Relaxed crystal structures

Mg2SnGeSb4 (I-4), relaxed in HSE06:
{"group": "I-4", "cell": {"a": 6.49, "c": 12.519}, "sites": [["Mg", "2a", 0, 0, 0], ["Mg", "2c", 0, 0.5, 0.25], ["Sn", "2b", 0, 0, 0.5], ["Ge", "2d", 0, 0.5, 0.75], ["Sb", "8g", 0.2616, 0.2373, 0.1299]]}

BaMg4SnSb2 (R-3m), relaxed in HSE06:
{"group": "R-3m", "cell": {"a": 4.783, "c": 36.257}, "sites": [["Ba", "3a", 0, 0, 0], ["Sn", "3b", 0, 0, 0.5], ["Sb", "6c", 0, 0, 0.2728], ["Mg", "6c", 0, 0, 0.4187], ["Mg", "6c", 0, 0, 0.1932]]}

BaMg4SnBi2 (R-3m), relaxed in HSE06:
{"group": "R-3m", "cell": {"a": 4.841, "c": 36.661}, "sites": [["Ba", "3a", 0, 0, 0], ["Sn", "3b", 0, 0, 0.5], ["Bi", "6c", 0, 0, 0.2731], ["Mg", "6c", 0, 0, 0.4197], ["Mg", "6c", 0, 0, 0.1926]]}

BaMg4SnBi2 (R-3m), relaxed in PBE0:
{"group": "R-3m", "cell": {"a": 4.839, "c": 36.656}, "sites": [["Ba", "3a", 0, 0, 0], ["Sn", "3b", 0, 0, 0.5], ["Bi", "6c", 0, 0, 0.2731], ["Mg", "6c", 0, 0, 0.4198], ["Mg", "6c", 0, 0, 0.1926]]}

PbSnGe2Te4 (R3m), relaxed in HSE06:
{"group": "R3m", "cell": {"a": 4.347, "c": 44.919}, "sites": [["Pb", "3a", 0, 0, 0], ["Ge", "3a", 0, 0, 0.7503], ["Sn", "3a", 0, 0, 0.4989], ["Ge", "3a", 0, 0, 0.2475], ["Te", "3a", 0, 0, 0.3726], ["Te", "3a", 0, 0, 0.115], ["Te", "3a", 0, 0, 0.8693], ["Te", "3a", 0, 0, 0.6121]]}

Pb2SnGeTe4 (R3m), relaxed in HSE06:
{"group": "R3m", "cell": {"a": 4.459, "c": 45.171}, "sites": [["Ge", "3a", 0, 0, 0], ["Pb", "3a", 0, 0, 0.7481], ["Sn", "3a", 0, 0, 0.4999], ["Pb", "3a", 0, 0, 0.253], ["Te", "3a", 0, 0, 0.3644], ["Te", "3a", 0, 0, 0.1201], ["Te", "3a", 0, 0, 0.8696], ["Te", "3a", 0, 0, 0.6252]]}

Pb2SnGeTe4 (Cm), relaxed in HSE06:
{"group": "Cm", "cell": {"a": 7.959, "b": 4.457, "c": 14.986, "beta": 101.37}, "sites": [["Ge", "2a", 0.039, 0, 0.992], ["Pb", "2a", 0.766, 0, 0.2344], ["Sn", "2a", 0.5176, 0, 0.4919], ["Pb", "2a", 0.2699, 0, 0.7484], ["Te", "2a", 0.3644, 0, 0.1084], ["Te", "2a", 0.1173, 0, 0.3734], ["Te", "2a", 0.8671, 0, 0.622], ["Te", "2a", 0.6223, 0, 0.887]]}

Pb2SnGeTe4 (P1), relaxed in HSE06:
{"group": "P1", "cell": {"a": 7.814, "b": 4.55, "c": 7.786, "alpha": 88.86, "beta": 98.71, "gamma": 72.3}, "sites": [["Pb", "1a", 0.4803, 0.8061, 0.7122], ["Pb", "1a", 0.4912, 0.2992, 0.209], ["Sn", "1a", 0.9802, 0.5551, 0.4611], ["Ge", "1a", 0.99, 0.08, 0.969], ["Te", "1a", 0.2037, 0.4014, 0.8299], ["Te", "1a", 0.21, 0.9063, 0.3081], ["Te", "1a", 0.7309, 0.1457, 0.5803], ["Te", "1a", 0.7441, 0.6316, 0.068]]}

CaPb2SnTe4 (R-3m), relaxed in HSE06:
{"group": "R-3m", "cell": {"a": 4.557, "c": 44.86}, "sites": [["Ca", "3a", 0, 0, 0], ["Sn", "3b", 0, 0, 0.5], ["Pb", "6c", 0, 0, 0.2495], ["Te", "6c", 0, 0, 0.374], ["Te", "6c", 0, 0, 0.1265]]}

PbSnGe2Te4 (Cm), relaxed in HSE06:
{"group": "Cm", "cell": {"a": 7.899, "b": 4.347, "c": 14.654, "beta": 101.9}, "sites": [["Ge", "2a", 0.036, 0, 0.992], ["Sn", "2a", 0.7639, 0, 0.2382], ["Pb", "2a", 0.5131, 0, 0.5061], ["Ge", "2a", 0.2903, 0, 0.761], ["Te", "2a", 0.3599, 0, 0.1136], ["Te", "2a", 0.1086, 0, 0.3738], ["Te", "2a", 0.8672, 0, 0.6502], ["Te", "2a", 0.6156, 0, 0.8815]]}

CaMg4SnBi2 (R-3m), relaxed in HSE06:
{"group": "R-3m", "cell": {"a": 4.766, "c": 34.781}, "sites": [["Ca", "3a", 0, 0, 0], ["Sn", "3b", 0, 0, 0.5], ["Bi", "6c", 0, 0, 0.2799], ["Mg", "6c", 0, 0, 0.4155], ["Mg", "6c", 0, 0, 0.1946]]}

CaMg4SnBi2 (P63/mmc), relaxed in HSE06:
{"group": "P6_3/mmc", "cell": {"a": 4.746, "c": 23.739}, "sites": [["Sn", "2a", 0, 0, 0], ["Ca", "2d", "1/3", "2/3", 0.75], ["Bi", "4f", "1/3", "2/3", 0.1665], ["Mg", "4f", "1/3", "2/3", 0.0412], ["Mg", "4e", 0, 0, 0.1235]]}

CaMg4SnBi2 (Amm2), relaxed in HSE06:
{"group": "Amm2", "cell": {"a": 4.649, "b": 4.764, "c": 20.965}, "sites": [["Sn", "2a", 0, 0, 0], ["Ca", "2a", 0, 0, 0.2264], ["Mg", "2b", 0.5, 0, 0.0795], ["Mg", "2b", 0.5, 0, 0.9143], ["Mg", "2a", 0, 0, 0.5784], ["Mg", "2a", 0, 0, 0.4183], ["Bi", "2b", 0.5, 0, 0.67], ["Bi", "2b", 0.5, 0, 0.3353]]}
